Relaxed point defects in Ba2CdZnTe4 (I-42m)

Each is one defect in a periodic cell, named by the atoms that it adds and removes. Nearby atoms may have rearranged, and its site needn't be the most stable one. Unless it was free, the lattice is the bulk crystal's, which may come from another functional.

Te in place of one Ba atom (Ba11Cd6Te25Zn6, charge -4), loosely relaxed in r2SCAN+rVV10:
48
Lattice="8.2155 -8.2155 0 4.1077 -4.1077 11.4324 -4.1077 -12.3232 3.8108" pbc="T T T"
Te 5.378 -5.646 1.845
Te 6.857 -9.499 1.914
Te 1.436 -6.755 1.993
Cd 4.141 -19.675 3.821
Te 4.113 -16.784 3.81
Zn 0.036 -16.418 3.83
Cd 4.123 -12.484 3.78
Ba 8.211 -12.254 3.763
Ba 4.098 -8.274 3.773
Zn -0.043 -8.229 3.752
Ba -0.028 -12.288 3.857
Zn 8.285 -8.284 3.853
Cd 4.092 -4.17 3.86
Te 6.868 -14.957 5.567
Te 1.475 -9.654 5.592
Te -1.42 -14.972 5.666
Te 9.622 -9.728 5.679
Te 5.498 -10.863 5.792
Te 2.609 -5.646 5.787
Te 2.579 -13.661 5.855
Te 5.848 -19.256 6.157
Ba 4.092 -16.476 7.089
Ba 8.076 -12.433 7.523
Zn 4.026 -12.256 7.609
Cd -0.026 -8.246 7.603
Ba 4.145 -8.153 7.608
Zn 3.989 -4.174 7.587
Ba 0.121 -12.397 7.913
Te 10.579 -11.056 9.165
Te 5.509 -13.853 9.262
Te 2.665 -19.093 9.353
Te 2.743 -10.812 9.514
Te 9.659 -14.98 9.606
Te 6.728 -9.633 9.638
Te 6.855 -17.911 9.71
Te 1.394 -15.025 9.698
Ba 4.107 -16.49 11.295
Cd 4.09 -20.505 11.438
Zn 8.299 -16.431 11.427
Cd 4.243 -12.394 11.381
Ba 8.229 -12.325 11.374
Ba 4.163 -8.063 11.426
Ba 8.201 -20.577 11.967
Te 9.809 -17.775 13.17
Te 6.823 -15.008 13.213
Te 1.361 -17.729 13.277
Te 2.849 -13.858 13.307
Te 5.411 -19.001 13.439

Te in place of one Ba atom (Ba11Cd6Te25Zn6, charge -1, atomic moments summing to 0.6 μB), loosely relaxed in r2SCAN+rVV10:
48
Lattice="8.2155 -8.2155 0 4.1077 -4.1077 11.4324 -4.1077 -12.3232 3.8108" pbc="T T T"
Te 6.753 -9.637 1.983
Te 1.543 -6.751 2.001
Ba 8.211 -12.295 3.794
Ba 4.109 -8.335 3.812
Zn 0.05 -8.204 3.818
Zn 8.207 -8.246 3.816
Cd 4.113 -12.456 3.868
Ba 0.022 -12.29 3.851
Te 3.795 -16.7 4.206
Te 1.412 -17.765 5.272
Te -1.461 -14.956 5.636
Te 6.82 -14.988 5.571
Te 1.455 -9.665 5.628
Te 9.632 -9.687 5.621
Te 2.695 -5.581 5.685
Te 5.525 -10.88 5.846
Te 5.577 -19.181 5.859
Te 2.571 -13.652 5.95
Ba 4.16 -16.377 7.47
Ba 8.195 -12.403 7.529
Cd 8.171 -16.45 7.636
Cd 0.085 -16.338 7.601
Ba 4.085 -8.201 7.597
Cd 8.168 -8.184 7.567
Zn 4.043 -4.166 7.564
Zn 4.04 -12.238 7.683
Ba -0.02 -12.286 7.818
Te 2.645 -19.048 9.328
Te 5.544 -13.768 9.368
Te 10.767 -11.071 9.353
Te 5.549 -5.558 9.366
Te 9.657 -15.005 9.628
Te 2.657 -10.846 9.551
Te 6.714 -9.669 9.569
Te 6.781 -17.893 9.701
Te 1.404 -14.939 9.702
Zn 8.025 -8.065 11.262
Ba 4.088 -16.407 11.359
Ba 8.176 -12.4 11.373
Ba 4.115 -8.2 11.427
Zn 8.261 -16.459 11.453
Cd 4.149 -12.358 11.466
Ba 8.161 -20.584 11.917
Te 9.722 -17.845 13.249
Te 6.799 -15.031 13.258
Te 5.422 -19.004 13.388
Te 2.74 -13.759 13.498
Cd 0.02 -16.407 15.202

Te in place of one Ba atom (Ba11Cd6Te25Zn6, charge -3, atomic moments summing to 0.6 μB), loosely relaxed in r2SCAN+rVV10:
48
Lattice="8.2155 -8.2155 0 4.1077 -4.1077 11.4324 -4.1077 -12.3232 3.8108" pbc="T T T"
Te 5.421 -5.595 1.748
Te 6.831 -9.515 1.929
Te 1.443 -6.748 2.005
Cd 4.142 -19.871 3.819
Te 4.081 -16.858 3.846
Cd 4.103 -12.469 3.807
Ba 8.194 -12.25 3.775
Ba 4.115 -8.269 3.773
Zn 0.009 -8.218 3.791
Cd 4.125 -4.144 3.829
Ba -0.026 -12.298 3.883
Zn 8.271 -8.288 3.87
Te 6.828 -14.984 5.564
Te 1.479 -9.655 5.606
Te 6.766 -6.766 5.558
Te -1.45 -14.975 5.668
Te 9.618 -9.73 5.691
Te 2.617 -5.621 5.75
Te 5.484 -10.863 5.811
Te 2.581 -13.682 5.877
Te 5.811 -19.263 6.142
Ba 4.108 -16.466 7.206
Ba 8.065 -12.449 7.531
Cd 8.169 -16.476 7.612
Zn 4.012 -12.262 7.634
Ba 4.111 -8.151 7.62
Cd 8.179 -8.196 7.634
Zn 3.975 -4.165 7.579
Ba 0.09 -12.401 7.902
Te 10.585 -11.06 9.2
Te 5.481 -13.837 9.321
Te 2.7 -10.811 9.521
Te 9.632 -14.982 9.611
Te 6.69 -9.643 9.633
Te 6.807 -17.903 9.711
Te 1.389 -15.018 9.71
Ba 4.078 -16.471 11.328
Zn 8.265 -16.434 11.439
Cd 4.174 -12.36 11.418
Ba 8.188 -12.345 11.373
Zn 8.157 -8.184 11.419
Ba 4.122 -8.078 11.429
Ba 8.154 -20.572 11.919
Te 9.759 -17.791 13.191
Te 6.796 -15.001 13.236
Te 1.351 -17.742 13.274
Te 2.787 -13.812 13.404
Te 5.402 -19.02 13.453

Te in place of one Cd atom (Ba12Cd5Te25Zn6, charge +2), loosely relaxed in r2SCAN+rVV10:
48
Lattice="8.2155 -8.2155 0 4.1077 -4.1077 11.4324 -4.1077 -12.3232 3.8108" pbc="T T T"
Te 5.577 -5.585 1.724
Te 1.399 -6.817 2.019
Te 6.82 -9.645 2.059
Te 4.117 -20.393 3.792
Ba 4.103 -16.37 3.808
Ba 0.057 -12.334 3.831
Cd 4.127 -12.336 3.811
Zn -0.026 -8.241 3.837
Ba 4.081 -8.189 3.806
Ba 0.07 -4.158 3.797
Te -1.427 -15.002 5.612
Te 6.763 -15.012 5.63
Te 1.433 -9.685 5.593
Te 9.696 -9.712 5.658
Te 6.729 -6.737 5.713
Te 2.682 -13.768 5.818
Te 5.567 -10.848 5.761
Te 2.647 -5.585 5.791
Te 5.617 -19.086 6.033
Zn 4.055 -4.091 7.494
Cd 0.032 -16.461 7.611
Ba 4.044 -16.395 7.641
Ba 0.07 -12.425 7.646
Ba 8.134 -12.407 7.602
Zn 4.11 -12.314 7.596
Ba 4.046 -8.277 7.6
Cd 0.038 -8.219 7.63
Zn 4.126 -20.542 7.796
Te 10.798 -10.819 9.236
Te 5.524 -5.546 9.321
Te 5.529 -13.78 9.395
Te 2.679 -10.896 9.431
Te 6.77 -17.876 9.585
Te 1.453 -14.985 9.644
Te 6.758 -9.654 9.608
Te 9.674 -14.957 9.667
Cd 4.14 -20.566 11.443
Ba 4.185 -16.4 11.419
Zn 8.221 -16.407 11.422
Cd 4.09 -12.377 11.442
Ba 8.138 -12.31 11.404
Ba 0.046 -12.226 11.412
Ba 4.133 -8.308 11.439
Zn 8.206 -8.22 11.399
Te 9.686 -17.835 13.212
Te 6.803 -14.969 13.249
Te 5.538 -19.077 13.443
Te 2.609 -13.809 13.508

Te in place of one Cd atom (Ba12Cd5Te25Zn6, charge +1, atomic moments summing to 0.6 μB), relaxed in r2SCAN+rVV10:
48
Lattice="8.2155 -8.2155 0 4.1077 -4.1077 11.4324 -4.1077 -12.3232 3.8108" pbc="T T T"
Te 1.454 -6.779 2.024
Te 6.786 -9.709 2.218
Ba 4.142 -16.467 3.795
Ba -0.011 -12.306 3.845
Cd 4.118 -12.343 3.83
Zn 0.009 -8.225 3.798
Ba 4.115 -8.233 3.831
Ba 0.05 -4.138 3.848
Zn 8.209 -8.24 3.955
Te 1.499 -17.928 5.525
Te -1.426 -14.997 5.631
Te 6.762 -15.034 5.602
Te 1.44 -9.688 5.586
Te 9.683 -9.697 5.704
Te 2.669 -13.792 5.823
Te 5.532 -10.883 5.834
Te 2.642 -5.61 5.762
Te 5.594 -19.128 6.068
Zn 4.063 -4.088 7.388
Cd 0.044 -16.47 7.595
Ba 4.102 -16.435 7.636
Ba 8.09 -12.44 7.575
Zn 4.096 -12.344 7.617
Cd 0.012 -8.256 7.614
Ba 4.056 -8.274 7.616
Ba 0.042 -12.397 7.657
Cd 8.225 -8.233 7.677
Te 10.762 -10.786 9.057
Te 5.482 -5.485 9.33
Te 5.54 -13.79 9.419
Te 2.689 -10.883 9.442
Te 2.632 -19.061 9.55
Te 6.787 -17.855 9.641
Te 1.481 -14.973 9.6
Te 9.669 -14.976 9.631
Te 6.746 -9.65 9.665
Ba 4.185 -16.392 11.443
Zn 8.221 -16.409 11.442
Ba 8.255 -12.35 11.424
Cd 4.148 -12.323 11.445
Ba 0.086 -12.195 11.409
Zn 8.215 -8.218 11.431
Ba 4.097 -8.21 11.462
Te 9.685 -17.85 13.236
Te 6.799 -14.969 13.262
Te 2.657 -13.775 13.435
Te 5.538 -19.063 13.477
Te 8.103 -24.411 14.965

Te in place of one Zn atom (Ba12Cd6Te25Zn5, charge +2), relaxed in r2SCAN+rVV10:
48
Lattice="8.2155 -8.2155 0 4.1077 -4.1077 11.4324 -4.1077 -12.3232 3.8108" pbc="T T T"
Te 6.663 -9.745 1.737
Te 5.563 -5.569 1.77
Te 1.423 -6.773 2.043
Ba 4.049 -16.344 3.785
Ba 0.066 -12.38 3.784
Ba 8.195 -12.351 3.815
Cd 4.147 -12.323 3.833
Te 8.227 -8.264 3.785
Zn -0.012 -8.203 3.84
Ba 4.087 -8.232 3.813
Cd 4.126 -4.128 3.795
Te 5.609 -19.002 5.612
Te -1.463 -14.966 5.645
Te 6.757 -15.014 5.647
Te 1.428 -9.675 5.596
Te 2.686 -13.742 5.839
Te 5.58 -10.838 5.818
Te 2.648 -5.564 5.789
Ba 4.105 -16.398 7.627
Ba 8.175 -12.457 7.643
Ba 0.042 -12.33 7.632
Zn 4.114 -12.3 7.626
Zn 4.081 -4.088 7.555
Ba 3.989 -8.271 7.651
Cd 0.009 -8.249 7.655
Te 5.579 -5.585 9.25
Te 5.524 -13.77 9.417
Te 2.67 -10.896 9.453
Te 5.697 -22.121 9.646
Te 6.748 -17.898 9.632
Te 1.444 -14.979 9.62
Te 6.761 -9.659 9.617
Te 2.589 -18.996 9.659
Te 9.639 -14.988 9.725
Ba 8.118 -12.247 11.398
Ba 4.181 -8.29 11.401
Zn 8.207 -8.207 11.419
Cd 4.153 -20.569 11.51
Zn 8.189 -16.441 11.458
Ba 4.184 -16.328 11.469
Ba 0.118 -12.268 11.471
Cd 4.112 -12.34 11.477
Te 6.749 -23.177 13.14
Te 9.685 -17.851 13.225
Te 6.808 -14.957 13.271
Te 5.558 -19.066 13.44
Te 2.642 -13.771 13.545
Cd 0.009 -16.438 15.057

Te in place of one Zn atom (Ba12Cd6Te25Zn5, charge +1, atomic moments summing to 0.6 μB), relaxed in r2SCAN+rVV10:
48
Lattice="8.2155 -8.2155 0 4.1077 -4.1077 11.4324 -4.1077 -12.3232 3.8108" pbc="T T T"
Te 6.645 -9.752 1.656
Te 5.577 -5.578 1.755
Te 1.445 -6.74 2.042
Zn -0.01 -16.419 3.815
Ba 4.088 -16.375 3.766
Ba 0.043 -12.33 3.78
Ba 8.172 -12.248 3.799
Ba 4.16 -8.257 3.795
Zn 0.004 -8.19 3.808
Cd 4.127 -4.125 3.76
Cd 4.12 -12.335 3.862
Te 8.23 -8.323 4.073
Te 5.642 -18.962 5.503
Te 6.763 -14.991 5.604
Te -1.475 -14.949 5.641
Te 1.441 -9.673 5.564
Te 5.571 -10.852 5.849
Te 2.662 -5.568 5.76
Te 2.653 -13.759 5.852
Zn 4.1 -4.101 7.539
Ba 4.135 -16.481 7.592
Ba 8.181 -12.491 7.639
Ba -0.066 -12.3 7.613
Zn 4.086 -12.317 7.619
Cd -0.01 -8.262 7.611
Ba 3.97 -8.257 7.627
Te 10.872 -10.871 9.319
Te 5.566 -5.582 9.27
Te 5.519 -13.784 9.388
Te 2.652 -10.895 9.425
Te 1.448 -14.986 9.585
Te 9.611 -15.022 9.645
Te 2.608 -19.011 9.715
Te 6.748 -17.899 9.65
Te 6.737 -9.679 9.665
Te 5.71 -22.122 9.78
Cd 4.144 -12.305 11.448
Ba 8.146 -12.295 11.389
Ba 4.127 -8.268 11.411
Zn 8.202 -16.427 11.461
Ba 4.17 -16.305 11.462
Ba 0.152 -12.264 11.471
Cd 4.138 -20.563 11.621
Te 9.675 -17.845 13.245
Te 6.798 -14.966 13.276
Te 5.572 -19.05 13.479
Te 2.688 -13.739 13.457
Cd 0.014 -16.428 15.114

Ba in place of one Te atom (Ba13Cd6Te23Zn6, charge +2), relaxed in r2SCAN+rVV10:
48
Lattice="8.2155 -8.2155 0 4.1077 -4.1077 11.4324 -4.1077 -12.3232 3.8108" pbc="T T T"
Te 1.48 -6.727 1.945
Te 6.755 -9.676 2.163
Cd 4.169 -12.291 3.548
Cd -3.427 -11.613 3.509
Ba 4.118 -16.374 3.671
Ba 0.052 -12.308 3.677
Zn -0.02 -8.21 3.718
Zn 0.069 -16.341 3.795
Ba 3.937 -8.226 3.76
Ba 0.009 -4.27 3.764
Cd 4.124 -4.129 3.835
Zn 7.161 -9.263 4.822
Te 1.574 -17.806 5.642
Te 6.722 -15.078 5.588
Te 1.34 -9.721 5.553
Te 9.663 -9.737 5.593
Te 6.691 -6.767 5.586
Te -1.376 -14.855 5.683
Te 2.783 -13.658 5.689
Te 5.456 -10.975 5.772
Te 2.643 -5.572 5.796
Ba 4.943 -19.738 6.825
Ba 8.227 -12.333 7.603
Cd 0.054 -8.188 7.582
Ba 4.116 -8.19 7.617
Zn 4.045 -4.153 7.65
Ba 3.994 -16.061 7.663
Ba 0.387 -12.455 7.662
Zn 4.098 -12.328 7.749
Te 6.721 -17.934 9.416
Te 5.637 -13.73 9.42
Te 2.726 -10.792 9.46
Te 9.682 -14.961 9.576
Te 1.431 -14.994 9.683
Te 6.818 -9.611 9.677
Zn 8.243 -16.381 11.323
Ba 8.184 -20.501 11.382
Ba 4.136 -16.481 11.378
Cd 4.177 -12.299 11.403
Ba 8.439 -12.24 11.418
Ba 4.185 -8.011 11.421
Cd 4.14 -20.53 11.473
Te 9.701 -17.881 13.043
Te 6.745 -23.135 13.104
Te 1.495 -17.894 13.096
Te 6.768 -14.943 13.085
Te 2.695 -13.738 13.34
Te 5.595 -19.03 13.404

Ba in place of one Te atom (Ba13Cd6Te23Zn6, charge +4), relaxed in r2SCAN+rVV10:
48
Lattice="8.2155 -8.2155 0 4.1077 -4.1077 11.4324 -4.1077 -12.3232 3.8108" pbc="T T T"
Te 6.79 -9.651 2.049
Te 1.461 -6.75 2.003
Cd 4.195 -12.269 3.559
Ba 4.113 -16.231 3.666
Ba 0.19 -12.323 3.669
Zn -0.029 -8.224 3.771
Ba 3.979 -8.175 3.786
Ba 0.052 -4.23 3.78
Zn 7.242 -9.173 4.895
Te 1.621 -17.778 5.608
Te 6.737 -15.053 5.616
Te -1.341 -14.838 5.639
Te 1.38 -9.702 5.574
Te 2.833 -13.594 5.716
Te 5.523 -10.913 5.715
Te 2.69 -5.524 5.815
Ba 4.928 -19.653 6.653
Cd 0.062 -16.412 7.636
Ba 8.258 -12.312 7.619
Cd 0.079 -8.172 7.576
Ba 4.118 -8.192 7.615
Ba 4.031 -15.989 7.699
Ba 0.415 -12.409 7.68
Zn 4.122 -12.289 7.76
Te 5.632 -21.997 9.322
Te 2.642 -19.016 9.38
Te 6.759 -17.887 9.408
Te 5.638 -13.667 9.46
Te 2.76 -10.803 9.503
Te 6.867 -9.575 9.582
Te 1.462 -14.959 9.697
Te 9.698 -14.934 9.664
Cd 3.514 -4.73 10.863
Cd 4.213 -20.488 11.409
Zn -0.004 -16.41 11.442
Ba 4.18 -16.409 11.38
Zn 8.243 -16.372 11.378
Ba 0.031 -12.255 11.378
Ba 8.204 -12.151 11.419
Ba 4.281 -8.242 11.417
Cd 4.114 -12.36 11.509
Te 1.548 -17.899 13.138
Te 9.732 -17.851 13.062
Te 6.795 -14.909 13.116
Te 6.769 -23.093 13.191
Te 5.627 -19.01 13.352
Te 2.622 -13.805 13.509
Zn 4.208 -20.42 15.181

Ba in place of one Te atom (Ba13Cd6Te23Zn6, charge -2), loosely relaxed in r2SCAN+rVV10:
48
Lattice="8.2155 -8.2155 0 4.1077 -4.1077 11.4324 -4.1077 -12.3232 3.8108" pbc="T T T"
Te 6.832 -9.591 1.982
Te 1.476 -6.737 1.979
Ba 3.945 -16.365 3.681
Ba 0.095 -12.483 3.71
Zn 0.063 -8.102 3.721
Cd 4.167 -12.346 3.772
Ba 8.132 -12.203 3.772
Ba 4.205 -8.335 3.785
Cd 4.027 -4.24 3.836
Cd -3.609 -12.021 4.12
Te 6.581 -14.828 5.293
Te 1.498 -9.778 5.422
Te 1.477 -17.894 5.604
Te -1.425 -14.988 5.612
Te 9.615 -9.754 5.62
Te 6.616 -6.799 5.737
Te 2.655 -13.792 5.822
Te 2.55 -5.656 5.819
Te 5.503 -10.895 5.895
Ba 6.463 -18.074 5.951
Zn 4.34 -20.08 7.434
Cd 8.098 -8.357 7.549
Ba 8.208 -12.431 7.607
Ba 3.868 -16.477 7.738
Cd 8.354 -16.087 7.679
Ba 0.017 -12.603 7.747
Zn 4.095 -12.36 7.668
Ba 3.978 -8.227 7.666
Zn 3.975 -4.24 7.741
Te 5.538 -13.88 9.378
Te 5.518 -5.626 9.401
Te 6.669 -18.001 9.546
Te 2.615 -10.952 9.462
Te 10.835 -10.921 9.465
Te 1.348 -15.101 9.732
Te 6.714 -9.73 9.663
Te 9.765 -14.895 9.856
Zn 8.131 -16.479 11.276
Ba 8.099 -20.609 11.433
Ba 4.047 -16.564 11.433
Ba 8.291 -12.347 11.447
Zn 8.167 -8.282 11.417
Cd 4.116 -12.431 11.472
Ba 4.099 -8.178 11.462
Te 9.585 -17.896 13.087
Te 6.758 -15.061 13.167
Te 5.449 -19.18 13.377
Te 2.628 -13.826 13.525

Ba in place of one Te atom (Ba13Cd6Te23Zn6, charge +3, atomic moments summing to 0.4 μB), loosely relaxed in r2SCAN+rVV10:
48
Lattice="8.2155 -8.2155 0 4.1077 -4.1077 11.4324 -4.1077 -12.3232 3.8108" pbc="T T T"
Te 1.451 -6.755 1.973
Te 6.765 -9.669 2.139
Cd 4.192 -12.271 3.548
Ba 4.089 -16.283 3.687
Ba 0.147 -12.338 3.688
Zn 0.069 -16.34 3.786
Zn -0.009 -8.208 3.785
Ba 3.945 -8.225 3.772
Ba 0.004 -4.269 3.763
Zn 7.174 -9.248 4.814
Te 1.596 -17.785 5.634
Te 6.711 -15.083 5.614
Te 1.347 -9.733 5.581
Te 9.674 -9.729 5.564
Te 6.705 -6.759 5.596
Te -1.351 -14.851 5.672
Te 2.797 -13.637 5.704
Te 5.472 -10.964 5.766
Te 2.641 -5.576 5.793
Ba 4.921 -19.695 6.766
Ba 8.204 -12.353 7.588
Cd 0.06 -8.184 7.598
Ba 4.096 -8.232 7.597
Zn 4.036 -4.169 7.624
Cd 0.027 -16.446 7.657
Ba 3.993 -16.074 7.681
Ba 0.363 -12.452 7.68
Zn 4.107 -12.308 7.76
Te 6.71 -17.932 9.396
Te 5.627 -13.711 9.455
Te 2.732 -10.809 9.502
Te 9.693 -14.943 9.583
Te 1.43 -14.992 9.716
Te 6.808 -9.611 9.674
Zn 8.239 -16.385 11.301
Ba 8.178 -20.466 11.365
Ba 4.173 -16.483 11.363
Ba 8.419 -12.231 11.442
Ba 4.194 -8.026 11.446
Cd 4.137 -20.553 11.451
Cd 4.159 -12.315 11.45
Te 9.706 -17.865 13.036
Te 6.719 -23.111 13.09
Te 1.527 -17.926 13.082
Te 6.786 -14.939 13.082
Te 5.59 -19.037 13.378
Te 2.654 -13.775 13.478
Cd 0.603 -15.819 14.685

Ba in place of one Te atom (Ba13Cd6Te23Zn6, charge -1, atomic moments summing to 0.4 μB), loosely relaxed in r2SCAN+rVV10:
48
Lattice="8.2155 -8.2155 0 4.1077 -4.1077 11.4324 -4.1077 -12.3232 3.8108" pbc="T T T"
Te 5.556 -5.577 1.778
Te 2.653 -2.669 1.828
Te 6.787 -9.636 1.964
Te 1.465 -6.737 2.005
Ba 3.946 -16.4 3.677
Ba 0.035 -12.492 3.721
Zn 0.06 -8.126 3.747
Cd 4.137 -12.339 3.769
Ba 8.15 -12.23 3.788
Ba 4.198 -8.287 3.793
Cd 4.056 -4.205 3.829
Cd -3.743 -12.091 3.987
Te 6.752 -14.945 5.605
Te 1.475 -9.678 5.555
Te 9.617 -9.731 5.624
Te 6.647 -6.795 5.722
Te 2.664 -13.78 5.809
Ba -1.885 -10.096 5.777
Te 2.602 -5.609 5.829
Te 5.508 -10.909 5.858
Zn 4.307 -20.145 7.455
Ba 8.227 -12.295 7.633
Cd 8.125 -8.323 7.565
Ba 4.101 -8.23 7.65
Ba 3.874 -16.452 7.735
Ba 0.027 -12.55 7.747
Zn 4.09 -12.34 7.659
Cd 0.132 -8.108 7.65
Zn 4.019 -4.198 7.701
Te 5.532 -13.82 9.397
Te 10.826 -10.924 9.43
Te 5.522 -5.628 9.37
Te 6.714 -17.923 9.505
Te 2.636 -10.915 9.461
Te 1.371 -15.059 9.705
Te 9.662 -14.977 9.674
Te 6.726 -9.708 9.675
Ba 8.115 -20.62 11.436
Ba 4.035 -16.531 11.435
Zn 8.151 -16.472 11.363
Ba 8.265 -12.353 11.433
Zn 8.163 -8.253 11.432
Ba 4.085 -8.166 11.44
Cd 4.113 -12.386 11.474
Te 9.616 -17.918 13.148
Te 6.738 -15.029 13.204
Te 5.471 -19.154 13.383
Te 2.63 -13.813 13.518

Ba in place of one Te atom (Ba13Cd6Te23Zn6, charge -3, atomic moments summing to 0.4 μB), relaxed in r2SCAN+rVV10:
48
Lattice="8.2155 -8.2155 0 4.1077 -4.1077 11.4324 -4.1077 -12.3232 3.8108" pbc="T T T"
Te 5.572 -5.584 1.79
Te 2.647 -2.714 1.783
Te 6.857 -9.568 2.009
Te 1.47 -6.756 1.973
Ba 3.929 -16.397 3.667
Ba 0.01 -12.443 3.72
Zn 0.063 -8.145 3.722
Cd 4.104 -12.347 3.777
Ba 8.111 -12.228 3.762
Ba 4.231 -8.309 3.781
Cd 4.035 -4.2 3.82
Cd -3.632 -11.91 4.159
Te 6.562 -14.892 5.24
Te 1.571 -9.76 5.36
Te 9.609 -9.771 5.623
Te 2.642 -13.83 5.806
Te 6.596 -6.796 5.785
Te 2.558 -5.644 5.788
Te 5.498 -10.919 5.886
Ba -1.605 -9.916 6.108
Zn 4.318 -20.071 7.453
Ba 8.207 -12.465 7.601
Zn 4.079 -12.397 7.635
Cd 8.135 -8.347 7.557
Ba 3.85 -16.508 7.749
Cd 8.4 -16.029 7.727
Ba -0.02 -12.595 7.691
Ba 3.932 -8.211 7.66
Zn 3.991 -4.232 7.716
Te 5.543 -13.895 9.354
Te 2.617 -10.954 9.427
Te 10.82 -10.917 9.415
Te 5.487 -5.607 9.425
Te 6.671 -17.995 9.602
Te 6.716 -9.748 9.639
Te 1.365 -15.098 9.711
Te 9.811 -14.853 9.943
Zn 8.149 -16.452 11.288
Ba 8.128 -20.617 11.391
Cd 4.121 -12.436 11.434
Zn 8.153 -8.288 11.409
Ba 4.053 -16.554 11.495
Ba 8.288 -12.324 11.453
Ba 4.111 -8.2 11.466
Te 9.572 -17.887 13.099
Te 6.77 -15.031 13.155
Te 5.453 -19.192 13.401
Te 2.62 -13.808 13.482

Cd in place of one Te atom (Ba12Cd7Te23Zn6, charge +2), loosely relaxed in r2SCAN+rVV10:
48
Lattice="8.2155 -8.2155 0 4.1077 -4.1077 11.4324 -4.1077 -12.3232 3.8108" pbc="T T T"
Te 6.823 -9.604 2.037
Te 1.442 -6.764 2.016
Ba 4.123 -16.365 3.771
Ba 0.079 -12.317 3.775
Cd 4.173 -12.289 3.79
Zn -0.014 -8.201 3.818
Ba 4.047 -8.164 3.831
Ba 0.056 -4.167 3.813
Zn 7.732 -8.676 4.365
Te 1.517 -17.842 5.582
Te -1.405 -14.914 5.624
Te 1.407 -9.669 5.603
Te 6.767 -15.013 5.653
Cd 5.064 -19.623 5.799
Te 2.73 -13.704 5.82
Te 5.616 -10.8 5.755
Te 2.688 -5.521 5.824
Cd 0.051 -16.416 7.612
Ba 4.123 -16.38 7.645
Ba 0.065 -12.303 7.623
Zn 4.14 -12.286 7.624
Ba 8.239 -12.32 7.613
Cd 0.037 -8.209 7.645
Ba 4.106 -8.203 7.602
Te 5.644 -22.001 9.437
Te 5.584 -13.736 9.391
Te 2.712 -10.859 9.432
Te 2.625 -19.013 9.484
Te 6.792 -17.843 9.616
Te 1.476 -14.947 9.625
Te 6.818 -9.611 9.607
Te 9.698 -14.93 9.721
Cd 3.62 -4.614 10.942
Cd 4.18 -20.498 11.438
Zn 0.036 -16.384 11.401
Ba 4.177 -16.361 11.411
Ba 0.085 -12.247 11.413
Ba 8.146 -12.222 11.435
Ba 4.208 -8.295 11.435
Zn 8.222 -16.398 11.457
Cd 4.119 -12.357 11.452
Te 1.539 -17.893 13.146
Te 6.778 -23.092 13.186
Te 9.708 -17.838 13.203
Te 6.809 -14.933 13.245
Te 5.599 -19.032 13.425
Te 2.658 -13.775 13.505
Zn 4.148 -20.466 15.213

Cd in place of one Te atom (Ba12Cd7Te23Zn6, charge +1, atomic moments summing to 0.4 μB), relaxed in r2SCAN+rVV10:
48
Lattice="8.2155 -8.2155 0 4.1077 -4.1077 11.4324 -4.1077 -12.3232 3.8108" pbc="T T T"
Te 6.916 -9.511 2.006
Te 1.449 -6.758 2.027
Zn 0.024 -16.388 3.8
Ba 4.097 -16.395 3.757
Ba 0.022 -12.344 3.753
Cd 4.141 -12.324 3.809
Ba 8.203 -12.333 3.809
Zn -0.022 -8.206 3.795
Ba 4.104 -8.233 3.823
Zn 8.062 -8.299 4.142
Te 1.518 -17.866 5.592
Te 6.729 -15.048 5.633
Te -1.414 -14.922 5.633
Te 1.369 -9.706 5.586
Te 9.698 -9.7 5.646
Te 6.708 -6.733 5.732
Te 2.678 -13.743 5.823
Te 5.554 -10.858 5.823
Te 2.641 -5.559 5.778
Cd 5.189 -19.405 5.869
Cd 0.032 -16.44 7.612
Ba 8.202 -12.364 7.617
Ba 0.031 -12.335 7.645
Zn 4.111 -12.305 7.624
Ba 4.049 -8.257 7.606
Cd 0.009 -8.232 7.646
Zn 4.084 -4.116 7.567
Ba 4.091 -16.409 7.669
Cd 8.232 -8.24 7.653
Te 5.599 -5.611 9.259
Te 5.563 -13.765 9.401
Te 2.68 -10.882 9.455
Te 6.759 -17.886 9.622
Te 1.445 -14.973 9.629
Te 9.664 -14.971 9.649
Te 6.785 -9.651 9.665
Ba 4.159 -16.391 11.434
Zn 8.21 -16.414 11.417
Ba 0.04 -12.283 11.428
Ba 8.258 -12.288 11.429
Ba 4.157 -8.193 11.43
Cd 4.145 -12.342 11.457
Te 6.748 -23.158 13.148
Te 9.695 -17.836 13.193
Te 6.815 -14.951 13.24
Te 5.567 -19.06 13.434
Te 2.656 -13.78 13.465
Cd 0.071 -16.449 14.956

Cd in place of one Te atom (Ba12Cd7Te23Zn6, charge -1, atomic moments summing to 0.4 μB), relaxed in r2SCAN+rVV10:
48
Lattice="8.2155 -8.2155 0 4.1077 -4.1077 11.4324 -4.1077 -12.3232 3.8108" pbc="T T T"
Zn 4.095 -4.103 0.01
Te 5.563 -5.568 1.773
Te 6.983 -9.446 2.018
Te 1.449 -6.751 2.033
Ba -0.09 -12.329 3.742
Ba 4.1 -16.484 3.781
Cd 4.093 -12.374 3.826
Ba 8.179 -12.259 3.789
Ba 4.172 -8.251 3.798
Zn -0.029 -8.197 3.776
Cd 4.132 -4.137 3.8
Te -1.444 -14.98 5.632
Te 6.732 -15.036 5.614
Te 1.361 -9.705 5.566
Te 9.657 -9.712 5.677
Cd 5.382 -19.191 5.847
Te 2.644 -13.791 5.838
Te 5.522 -10.896 5.84
Te 6.715 -6.764 5.774
Te 2.629 -5.586 5.768
Cd 8.19 -16.476 7.626
Zn 4.08 -12.354 7.628
Ba 8.197 -12.372 7.603
Ba 4.023 -8.275 7.614
Zn 4.052 -4.125 7.56
Ba 4.103 -16.513 7.687
Ba -0.05 -12.367 7.661
Cd 8.222 -8.262 7.689
Zn 4.218 -20.343 7.857
Te 5.559 -5.629 9.22
Te 10.832 -10.882 9.332
Te 5.57 -13.781 9.39
Te 2.657 -10.885 9.444
Te 1.424 -14.987 9.634
Te 9.645 -14.999 9.612
Te 6.772 -17.886 9.67
Te 6.752 -9.684 9.68
Ba 4.125 -16.406 11.436
Zn 8.207 -16.415 11.435
Cd 4.166 -12.321 11.428
Ba 8.314 -12.325 11.426
Ba 4.117 -8.123 11.426
Ba 8.219 -20.53 11.451
Te 9.684 -17.846 13.205
Te 6.806 -14.958 13.257
Te 2.668 -13.756 13.398
Te 5.546 -19.084 13.471
Cd 0.332 -16.229 15.011
